Relaxed structures from a DFT study of a Ge vacancy near the interface of pseudomorphic Si0.5Ge0.5 on Si(001)

They can include metastable forms and reference structures, such as a clean host or a free molecule. Learned potentials proposed many of the starting structures, and made any amorphous part.

A periodic cell (Ge59Si180, charge -4), relaxed in r2SCAN:
239
Lattice="12.174 0 0 0 12.174 0 0 0 33.1968" pbc="T T T"
Ge 7.912 0.596 0.724
Si 11.592 1.818 0.706
Si 6.677 4.271 0.708
Ge 10.347 5.469 0.699
Ge 1.833 6.673 0.744
Si 5.472 7.962 0.714
Ge 9.121 9.162 0.729
Ge 0.631 10.309 0.734
Si 3.048 3.024 0.763
Si 4.272 11.57 0.755
Ge 0.026 0.02 2.145
Si 3.658 1.206 2.142
Ge 7.255 2.456 2.142
Ge 10.998 3.627 2.135
Si 2.416 4.823 2.142
Ge 6.084 6.119 2.096
Si 4.9 9.756 2.123
Ge 9.789 7.318 2.161
Si 1.228 8.494 2.162
Si 8.487 10.96 2.158
Si 1.87 0.615 3.544
Ge 4.23 5.482 3.535
Ge 3.065 9.146 3.539
Si 6.688 10.362 3.54
Ge 10.321 11.557 3.545
Si 5.449 1.792 3.551
Ge 9.13 3.043 3.562
Si 0.633 4.261 3.553
Ge 7.91 6.75 3.575
Si 11.635 7.872 3.557
Si 0.013 6.054 4.934
Si 3.652 7.309 4.947
Ge 10.994 9.695 4.942
Si 2.476 11.001 4.929
Si 6.096 12.17 4.929
Ge 9.729 1.212 5.032
Ge 1.227 2.427 4.97
Ge 4.866 3.623 4.973
Ge 8.501 4.884 4.997
Si 7.31 8.591 4.955
Ge 5.487 7.916 6.331
Si 4.277 11.601 6.301
Si 7.849 0.624 6.371
Si 11.588 1.823 6.408
Si 3.043 3.049 6.394
Si 6.691 4.22 6.378
Ge 10.391 5.446 6.408
Ge 1.84 6.654 6.351
Ge 9.138 9.15 6.409
Ge 0.655 10.418 6.352
Si 7.315 2.447 7.744
Ge 4.896 9.804 7.741
Si 0.002 0.024 7.8
Ge 3.679 1.213 7.777
Si 10.885 3.555 7.805
Si 2.43 4.827 7.783
Ge 6.084 6.046 7.78
Si 9.722 7.282 7.784
Ge 1.205 8.53 7.767
Ge 8.67 11.095 7.844
Si 5.527 1.863 9.148
Si 1.817 0.629 9.158
Ge 0.568 4.197 9.172
Si 4.231 5.422 9.165
Si 7.943 6.629 9.156
Ge 11.509 7.958 9.217
Ge 3.056 9.166 9.194
Ge 6.77 10.408 9.181
Ge 9.181 2.583 9.259
Si 10.427 11.936 9.333
Ge 8.526 4.697 10.45
Si 4.787 3.603 10.546
Si 10.918 9.901 10.514
Si 2.45 11.027 10.544
Ge 6.312 0.142 10.626
Si 1.074 2.328 10.603
Si 12.172 6.071 10.559
Ge 3.662 7.257 10.584
Ge 7.353 8.485 10.562
Ge 11.154 1.482 11.732
Si 8.283 0.828 11.939
Si 2.947 2.996 11.927
Ge 6.656 4.191 11.946
Ge 10.331 5.421 11.925
Si 9.163 9.229 11.943
Ge 0.614 10.368 11.939
Ge 4.319 11.642 11.921
Si 1.807 6.614 11.95
Si 5.509 7.883 11.956
Si 3.64 1.25 13.336
Ge 10.92 3.486 13.286
Si 2.406 4.812 13.339
Ge 9.693 7.329 13.315
Ge 1.223 8.468 13.315
Ge 4.908 9.739 13.314
Si 8.587 11.069 13.296
Si 7.326 2.395 13.38
Ge 6.055 6.061 13.387
Si 12.13 12.163 13.354
Ge 1.81 0.603 14.707
Si 0.577 4.205 14.68
Ge 6.768 10.406 14.718
Ge 5.465 1.832 14.765
Si 9.092 3.071 14.762
Si 4.199 5.434 14.762
Si 7.91 6.664 14.76
Ge 11.537 7.926 14.773
Ge 3.072 9.071 14.761
Si 10.369 11.524 14.752
Ge 9.722 1.208 16.129
Si 8.516 4.867 16.15
Ge 12.171 6.022 16.134
Ge 1.214 2.452 16.16
Si 4.853 3.667 16.165
Si 3.652 7.237 16.166
Ge 7.318 8.504 16.152
Si 10.94 9.757 16.178
Ge 2.435 10.94 16.171
Si 6.077 12.172 16.171
Si 7.888 0.595 17.542
Si 6.69 4.266 17.517
Si 10.322 5.45 17.541
Si 1.834 6.671 17.539
Si 5.458 7.885 17.534
Si 11.55 1.817 17.551
Si 3.065 3.052 17.552
Si 9.149 9.124 17.557
Si 0.58 10.336 17.552
Si 4.283 11.554 17.551
Si 3.658 1.211 18.902
Si 7.295 2.434 18.889
Si 10.943 3.638 18.912
Si 2.437 4.861 18.918
Si 6.086 6.074 18.903
Si 9.746 7.287 18.905
Si 1.209 8.503 18.895
Si 4.866 9.716 18.901
Si 8.512 10.947 18.907
Si 12.166 12.168 18.909
Si 1.827 0.601 20.263
Si 5.479 1.824 20.267
Si 9.118 3.031 20.27
Si 0.602 4.252 20.269
Si 4.265 5.471 20.275
Si 7.914 6.685 20.266
Si 11.568 7.896 20.272
Si 3.035 9.118 20.261
Si 6.692 10.327 20.268
Si 10.339 11.559 20.271
Si 9.731 1.208 21.636
Si 1.215 2.425 21.63
Si 4.87 3.644 21.638
Si 8.519 4.861 21.633
Si -0.001 6.074 21.64
Si 3.651 7.298 21.632
Si 7.306 8.508 21.636
Si 10.954 9.728 21.628
Si 2.432 10.947 21.628
Si 6.085 12.163 21.625
Si 7.908 0.596 22.996
Si 11.563 1.819 22.995
Si 3.041 3.036 22.994
Si 6.696 4.253 23
Si 10.345 5.469 22.998
Si 1.828 6.688 22.998
Si 5.478 7.904 22.997
Si 9.132 9.119 22.997
Si 0.606 10.341 22.992
Si 4.26 11.557 22.99
Si 3.651 1.209 24.354
Si 7.305 2.424 24.36
Si 10.956 3.644 24.361
Si 2.435 4.861 24.359
Si 6.086 6.079 24.362
Si 9.74 7.295 24.363
Si 1.216 8.515 24.357
Si 4.871 9.732 24.356
Si 8.521 10.946 24.36
Si 12.172 12.166 24.358
Si 1.826 0.605 25.72
Si 5.477 1.818 25.721
Si 9.131 3.033 25.726
Si 0.609 4.257 25.724
Si 4.261 5.469 25.724
Si 7.914 6.687 25.727
Si 11.566 7.909 25.726
Si 3.044 9.126 25.719
Si 6.695 10.339 25.723
Si 10.347 11.559 25.725
Si 9.741 1.21 27.091
Si 1.22 2.432 27.086
Si 4.872 3.643 27.087
Si 8.522 4.859 27.089
Si 0.001 6.082 27.09
Si 3.651 7.298 27.082
Si 7.304 8.513 27.088
Si 10.956 9.734 27.09
Si 2.437 10.954 27.082
Si 6.087 12.166 27.084
Si 7.91 0.603 28.45
Si 5.476 7.902 28.446
Si 0.614 10.35 28.446
Si 4.261 11.562 28.448
Si 11.571 1.823 28.45
Si 3.047 3.04 28.452
Si 6.697 4.25 28.454
Si 10.35 5.471 28.451
Si 1.828 6.696 28.452
Si 9.128 9.127 28.452
Si 0.014 0.001 29.815
Si 3.654 1.214 29.816
Si 7.301 2.422 29.822
Si 10.961 3.646 29.818
Si 2.441 4.869 29.815
Si 6.082 6.076 29.814
Si 9.733 7.296 29.812
Si 1.222 8.528 29.812
Si 4.87 9.731 29.803
Si 8.522 10.956 29.817
Si 1.84 0.604 31.192
Si 5.47 1.825 31.191
Si 9.133 3.034 31.178
Si 0.621 4.251 31.177
Si 4.262 5.476 31.191
Si 7.904 6.691 31.177
Si 11.564 7.915 31.164
Si 3.052 9.132 31.178
Si 6.688 10.346 31.171
Si 10.359 11.571 31.17
Si 9.77 1.218 32.542
Si 8.488 4.852 32.529
Si 0.007 6.088 32.509
Si 3.672 7.316 32.545
Si 7.284 8.519 32.532
Si 10.961 9.743 32.519
Si 6.061 12.16 32.539
Si 1.24 2.433 32.558
Si 4.851 3.647 32.565
Si 2.476 10.955 32.554

A periodic cell (Ge59Si180, charge -3, net moment 1 μB), relaxed in r2SCAN:
239
Lattice="12.174 0 0 0 12.174 0 0 0 33.1968" pbc="T T T"
Ge 7.873 0.597 0.729
Si 11.558 1.816 0.712
Si 6.642 4.261 0.707
Ge 10.319 5.46 0.708
Si 5.43 7.96 0.714
Ge 9.091 9.156 0.726
Si 3.001 3.02 0.782
Ge 1.796 6.655 0.766
Ge 0.598 10.288 0.753
Si 4.215 11.576 0.783
Ge -0.001 0.015 2.143
Ge 6.033 6.107 2.082
Si 4.853 9.751 2.13
Si 8.449 10.951 2.15
Si 3.576 1.212 2.185
Ge 7.216 2.453 2.154
Ge 10.956 3.615 2.151
Si 2.356 4.802 2.181
Ge 9.758 7.315 2.161
Si 1.174 8.462 2.194
Ge 4.191 5.47 3.537
Ge 7.864 6.732 3.539
Ge 3.019 9.136 3.549
Si 6.648 10.358 3.534
Ge 10.295 11.539 3.518
Si 1.771 0.647 3.617
Si 5.395 1.794 3.554
Ge 9.087 3.039 3.581
Si 0.563 4.242 3.61
Si 11.585 7.815 3.607
Si 3.588 7.284 4.947
Si 7.254 8.559 4.917
Ge 10.969 9.691 4.925
Si 2.438 11.005 4.934
Si 6.056 12.171 4.919
Ge 9.72 1.178 5.012
Ge 4.8 3.613 4.989
Ge 8.469 4.907 4.993
Si 12.056 5.978 5.033
Ge 1.049 2.436 5.118
Si 7.833 0.633 6.326
Ge 5.441 7.882 6.31
Ge 9.102 9.086 6.338
Si 4.253 11.603 6.294
Si 2.966 3.055 6.412
Si 6.667 4.196 6.353
Ge 1.772 6.612 6.354
Ge 0.63 10.412 6.351
Si 11.329 1.891 6.63
Ge 10.28 5.239 6.588
Si 7.608 2.526 7.693
Si 9.681 7.25 7.74
Ge 4.859 9.78 7.705
Ge 8.585 11.012 7.718
Si 0.028 0.043 7.789
Ge 3.76 1.257 7.762
Si 2.284 4.789 7.821
Ge 6.046 6.022 7.765
Ge 1.178 8.511 7.752
Si 10.029 3.251 8.355
Si 5.703 1.94 9.08
Si 4.171 5.41 9.139
Si 7.917 6.663 9.14
Ge 6.732 10.377 9.135
Si 1.876 0.656 9.156
Ge 0.311 4.119 9.152
Ge 11.5 7.868 9.182
Ge 3.035 9.149 9.172
Si 10.421 11.563 9.164
Ge 8.745 4.708 10.236
Ge 9.845 1.423 10.284
Ge 6.191 0.11 10.532
Si 4.917 3.645 10.497
Ge 7.335 8.496 10.546
Si 10.937 9.744 10.538
Si 2.442 11.019 10.516
Si 1.302 2.45 10.569
Si 0.057 6.045 10.556
Ge 3.681 7.26 10.567
Ge 6.838 4.231 11.801
Si 8.085 0.713 11.861
Ge 11.629 1.787 11.921
Si 3.124 3.054 11.92
Ge 10.358 5.503 11.893
Si 1.844 6.638 11.941
Si 5.521 7.889 11.944
Si 9.15 9.19 11.941
Ge 0.619 10.373 11.91
Ge 4.281 11.631 11.904
Si 3.696 1.268 13.321
Si 7.402 2.444 13.29
Ge 10.998 3.663 13.346
Si 2.488 4.85 13.327
Ge 6.144 6.053 13.323
Ge 9.717 7.342 13.337
Ge 1.255 8.491 13.31
Ge 4.928 9.747 13.3
Si 8.62 11.049 13.265
Si 0.015 12.161 13.359
Ge 1.868 0.622 14.704
Ge 5.548 1.847 14.714
Si 9.146 3.077 14.728
Si 0.672 4.276 14.711
Si 4.285 5.455 14.73
Ge 6.793 10.421 14.697
Si 10.391 11.564 14.725
Si 7.939 6.675 14.758
Ge 11.573 7.954 14.768
Ge 3.103 9.092 14.756
Si 6.126 0.02 16.149
Ge 9.756 1.231 16.121
Si 4.91 3.676 16.129
Si 8.55 4.869 16.129
Si 3.706 7.253 16.144
Ge 7.35 8.523 16.138
Ge 1.253 2.473 16.152
Ge 0.049 6.071 16.151
Si 10.971 9.79 16.158
Ge 2.476 10.96 16.17
Si 7.923 0.61 17.534
Si 11.586 1.838 17.542
Si 3.115 3.063 17.529
Si 6.726 4.276 17.504
Si 10.356 5.463 17.525
Si 1.889 6.701 17.538
Si 5.493 7.911 17.525
Si 9.182 9.148 17.54
Si 0.611 10.362 17.541
Si 4.325 11.582 17.538
Si 0.018 0.013 18.903
Si 3.69 1.229 18.895
Si 7.322 2.447 18.884
Si 10.969 3.654 18.903
Si 2.476 4.873 18.901
Si 6.117 6.091 18.888
Si 9.772 7.303 18.887
Si 1.241 8.527 18.888
Si 4.894 9.739 18.892
Si 8.54 10.962 18.9
Si 1.852 0.62 20.255
Si 5.505 1.838 20.265
Si 9.142 3.046 20.264
Si 0.633 4.265 20.255
Si 4.293 5.486 20.266
Si 7.94 6.702 20.255
Si 11.592 7.908 20.258
Si 3.061 9.144 20.257
Si 6.716 10.344 20.263
Si 10.364 11.574 20.266
Si 6.101 0.001 21.623
Si 9.746 1.22 21.632
Si 1.231 2.439 21.623
Si 4.888 3.658 21.633
Si 8.535 4.874 21.626
Si 0.019 6.085 21.627
Si 3.668 7.313 21.623
Si 7.321 8.52 21.629
Si 10.97 9.737 21.62
Si 2.448 10.965 21.624
Si 7.921 0.608 22.995
Si 11.575 1.831 22.99
Si 3.054 3.05 22.99
Si 6.71 4.266 22.997
Si 10.361 5.48 22.99
Si 1.841 6.701 22.99
Si 5.49 7.916 22.992
Si 9.144 9.131 22.992
Si 0.617 10.353 22.987
Si 4.272 11.571 22.989
Si -0.001 0.001 24.355
Si 3.654 1.22 24.354
Si 7.308 2.434 24.359
Si 10.959 3.653 24.358
Si 2.438 4.872 24.356
Si 6.089 6.088 24.36
Si 9.743 7.302 24.358
Si 1.219 8.524 24.354
Si 4.873 9.741 24.354
Si 8.524 10.953 24.358
Si 1.825 0.613 25.718
Si 5.477 1.826 25.721
Si 9.132 3.042 25.725
Si 0.609 4.267 25.721
Si 4.261 5.477 25.724
Si 7.915 6.695 25.725
Si 11.565 7.917 25.724
Si 3.043 9.133 25.717
Si 6.694 10.346 25.723
Si 10.345 11.567 25.724
Si 9.73 1.215 27.093
Si 1.21 2.438 27.085
Si 4.862 3.646 27.089
Si 8.512 4.864 27.091
Si 12.165 6.089 27.089
Si 3.641 7.303 27.083
Si 7.295 8.517 27.09
Si 10.945 9.74 27.091
Si 2.426 10.958 27.081
Si 6.076 12.17 27.086
Si 5.464 7.904 28.449
Si 0.6 10.354 28.447
Si 7.896 0.607 28.454
Si 11.559 1.828 28.452
Si 3.033 3.042 28.454
Si 6.683 4.252 28.457
Si 10.337 5.477 28.454
Si 1.816 6.7 28.453
Si 9.113 9.133 28.458
Si 4.247 11.563 28.45
Si 12.166 0.003 29.818
Si 3.628 1.21 29.82
Si 7.276 2.423 29.829
Si 10.941 3.648 29.82
Si 2.421 4.87 29.816
Si 6.059 6.075 29.818
Si 9.713 7.299 29.817
Si 1.199 8.529 29.814
Si 4.848 9.729 29.808
Si 8.496 10.959 29.826
Si 1.812 0.598 31.202
Si 5.438 1.823 31.197
Si 9.109 3.034 31.181
Si 0.599 4.252 31.18
Si 4.235 5.473 31.198
Si 7.878 6.69 31.18
Si 11.542 7.915 31.17
Si 3.026 9.127 31.183
Si 6.656 10.35 31.183
Si 10.335 11.573 31.173
Si 9.737 1.217 32.548
Si 8.46 4.85 32.535
Si 12.152 6.084 32.517
Si 7.25 8.515 32.536
Si 10.933 9.744 32.524
Si 1.206 2.431 32.562
Si 4.811 3.64 32.576
Si 3.631 7.308 32.553
Si 2.44 10.942 32.566
Si 6.014 12.161 32.558

A periodic cell (Ge59Si180, charge -1, net moment 1 μB), relaxed in r2SCAN:
239
Lattice="12.174 0 0 0 12.174 0 0 0 33.1968" pbc="T T T"
Ge 7.902 0.597 0.711
Si 11.589 1.815 0.695
Si 6.668 4.269 0.691
Ge 10.345 5.47 0.688
Ge 1.833 6.671 0.745
Si 5.453 7.976 0.705
Ge 9.113 9.161 0.701
Ge 0.632 10.298 0.719
Si 3.041 3.023 0.755
Si 4.26 11.572 0.754
Ge 0.033 0.01 2.121
Si 3.639 1.209 2.142
Ge 7.247 2.457 2.128
Ge 10.994 3.624 2.12
Si 2.418 4.816 2.142
Ge 6.059 6.12 2.061
Ge 9.788 7.328 2.135
Si 4.888 9.768 2.131
Si 8.472 10.95 2.13
Si 1.223 8.49 2.163
Si 5.438 1.797 3.539
Ge 9.123 3.044 3.542
Si 0.626 4.252 3.546
Ge 4.236 5.477 3.533
Ge 7.885 6.766 3.507
Ge 3.053 9.15 3.549
Si 6.684 10.378 3.54
Ge 10.325 11.518 3.488
Si 1.847 0.617 3.552
Si 11.624 7.862 3.553
Si 6.102 0.026 4.932
Ge 9.744 1.166 4.95
Ge 8.471 4.919 4.928
Si 12.166 6.033 4.926
Si 3.634 7.296 4.94
Si 7.279 8.572 4.92
Ge 10.99 9.691 4.933
Si 2.471 11.016 4.944
Ge 1.2 2.432 4.991
Ge 4.869 3.616 4.979
Si 7.897 0.665 6.345
Ge 1.81 6.645 6.341
Ge 5.473 7.889 6.319
Si 4.294 11.615 6.306
Si 11.508 1.834 6.402
Si 3.033 3.056 6.397
Si 6.73 4.206 6.366
Ge 10.338 5.424 6.378
Ge 9.115 9.092 6.356
Ge 0.639 10.434 6.362
Si 7.732 2.574 7.727
Ge 4.873 9.781 7.717
Ge 8.592 11.026 7.736
Si 0.029 0.079 7.799
Ge 3.813 1.272 7.777
Si 10.47 3.456 7.765
Si 2.312 4.798 7.779
Ge 6.056 6.013 7.77
Si 9.674 7.246 7.772
Ge 1.179 8.524 7.754
Si 5.774 1.949 9.117
Ge 0.338 4.158 9.126
Si 4.172 5.397 9.148
Si 1.889 0.669 9.154
Si 7.938 6.524 9.173
Ge 11.48 7.927 9.188
Ge 3.034 9.154 9.178
Ge 6.746 10.347 9.156
Si 10.367 11.714 9.191
Ge 9.643 1.539 10.439
Ge 8.631 4.505 10.393
Si 4.891 3.63 10.526
Ge 7.342 8.422 10.545
Si 10.891 9.831 10.534
Si 2.417 11.02 10.521
Ge 6.184 0.082 10.565
Si 1.22 2.432 10.564
Si 12.141 6.061 10.551
Ge 3.65 7.247 10.568
Si 3.057 3.051 11.912
Ge 6.73 4.239 11.933
Ge 10.299 5.461 11.922
Si 1.794 6.618 11.931
Si 5.496 7.873 11.948
Si 9.125 9.187 11.946
Ge 0.585 10.383 11.915
Ge 4.249 11.63 11.913
Si 8.01 0.659 11.99
Ge 11.553 1.791 11.953
Si 3.644 1.266 13.325
Si 2.445 4.845 13.335
Ge 9.685 7.334 13.344
Ge 1.209 8.481 13.3
Ge 4.899 9.737 13.301
Si 8.569 10.996 13.336
Si 7.325 2.425 13.369
Ge 10.975 3.661 13.399
Ge 6.074 6.077 13.397
Si 12.148 12.159 13.374
Ge 1.826 0.617 14.719
Si 0.65 4.273 14.745
Ge 3.065 9.079 14.748
Ge 6.739 10.389 14.743
Ge 5.474 1.836 14.761
Si 9.105 3.067 14.76
Si 4.222 5.455 14.77
Si 7.908 6.677 14.783
Ge 11.541 7.943 14.777
Si 10.358 11.55 14.751
Ge 9.725 1.221 16.143
Si 6.078 0.005 16.176
Ge 1.227 2.465 16.176
Si 4.862 3.675 16.161
Si 8.519 4.867 16.15
Ge 0.021 6.072 16.173
Si 3.657 7.258 16.168
Ge 7.315 8.506 16.177
Si 10.948 9.778 16.174
Ge 2.445 10.946 16.172
Si 7.888 0.602 17.546
Si 6.693 4.272 17.52
Si 10.328 5.46 17.54
Si 5.455 7.897 17.548
Si 11.557 1.832 17.558
Si 3.079 3.057 17.56
Si 1.853 6.704 17.565
Si 9.156 9.143 17.558
Si 0.587 10.353 17.552
Si 4.286 11.565 17.557
Si 12.172 0.007 18.913
Si 3.664 1.22 18.912
Si 7.297 2.443 18.895
Si 10.946 3.652 18.916
Si 2.446 4.872 18.922
Si 6.088 6.083 18.908
Si 9.749 7.3 18.902
Si 1.216 8.529 18.911
Si 4.868 9.73 18.911
Si 8.517 10.96 18.913
Si 1.83 0.613 20.269
Si 5.484 1.831 20.275
Si 9.12 3.043 20.271
Si 0.608 4.263 20.269
Si 4.269 5.478 20.283
Si 7.917 6.699 20.264
Si 11.569 7.906 20.273
Si 3.04 9.138 20.275
Si 6.696 10.339 20.273
Si 10.344 11.571 20.273
Si 9.733 1.22 21.637
Si 1.216 2.437 21.632
Si 4.872 3.652 21.643
Si 8.52 4.872 21.631
Si 0.003 6.085 21.638
Si 3.653 7.309 21.635
Si 7.307 8.518 21.637
Si 10.954 9.738 21.63
Si 2.434 10.963 21.636
Si 6.089 12.172 21.631
Si 7.911 0.605 22.998
Si 11.563 1.829 22.994
Si 3.041 3.045 22.997
Si 6.699 4.263 23
Si 10.347 5.477 22.995
Si 1.828 6.697 22.998
Si 5.479 7.913 22.998
Si 9.132 9.129 22.998
Si 0.605 10.35 22.994
Si 4.262 11.569 22.995
Si 12.169 0.002 24.358
Si 3.651 1.219 24.358
Si 7.306 2.434 24.36
Si 10.956 3.653 24.36
Si 2.435 4.87 24.36
Si 6.087 6.087 24.362
Si 9.74 7.302 24.36
Si 1.215 8.524 24.357
Si 4.87 9.741 24.357
Si 8.521 10.954 24.361
Si 1.823 0.613 25.718
Si 5.478 1.826 25.719
Si 9.131 3.041 25.723
Si 0.607 4.265 25.721
Si 4.261 5.476 25.722
Si 7.914 6.693 25.723
Si 11.564 7.915 25.723
Si 3.042 9.132 25.716
Si 6.694 10.345 25.721
Si 10.345 11.566 25.723
Si 6.085 -0.001 27.081
Si 9.739 1.217 27.089
Si 1.217 2.44 27.082
Si 4.87 3.649 27.084
Si 8.521 4.865 27.087
Si 12.172 6.09 27.087
Si 3.648 7.304 27.078
Si 7.303 8.519 27.084
Si 10.953 9.741 27.087
Si 2.433 10.96 27.076
Si 7.907 0.608 28.446
Si 11.569 1.829 28.447
Si 3.044 3.045 28.446
Si 6.694 4.253 28.45
Si 10.346 5.477 28.449
Si 1.826 6.7 28.447
Si 5.474 7.905 28.439
Si 9.125 9.132 28.45
Si 0.61 10.354 28.44
Si 4.257 11.566 28.44
Si 0.012 0.005 29.808
Si 3.648 1.216 29.807
Si 7.297 2.426 29.818
Si 10.959 3.651 29.814
Si 2.439 4.874 29.808
Si 6.076 6.079 29.806
Si 9.729 7.302 29.809
Si 1.216 8.532 29.803
Si 4.867 9.733 29.792
Si 8.517 10.96 29.812
Si 1.836 0.604 31.185
Si 5.462 1.825 31.18
Si 9.13 3.036 31.171
Si 0.62 4.255 31.17
Si 4.257 5.48 31.185
Si 7.895 6.692 31.168
Si 11.562 7.917 31.157
Si 3.047 9.133 31.163
Si 6.679 10.349 31.163
Si 10.356 11.575 31.158
Si 9.764 1.219 32.534
Si 1.235 2.434 32.548
Si 8.485 4.855 32.52
Si 0.008 6.091 32.505
Si 3.661 7.322 32.535
Si 7.271 8.52 32.52
Si 10.958 9.748 32.507
Si 2.474 10.951 32.543
Si 6.05 12.163 32.533
Si 4.843 3.646 32.553
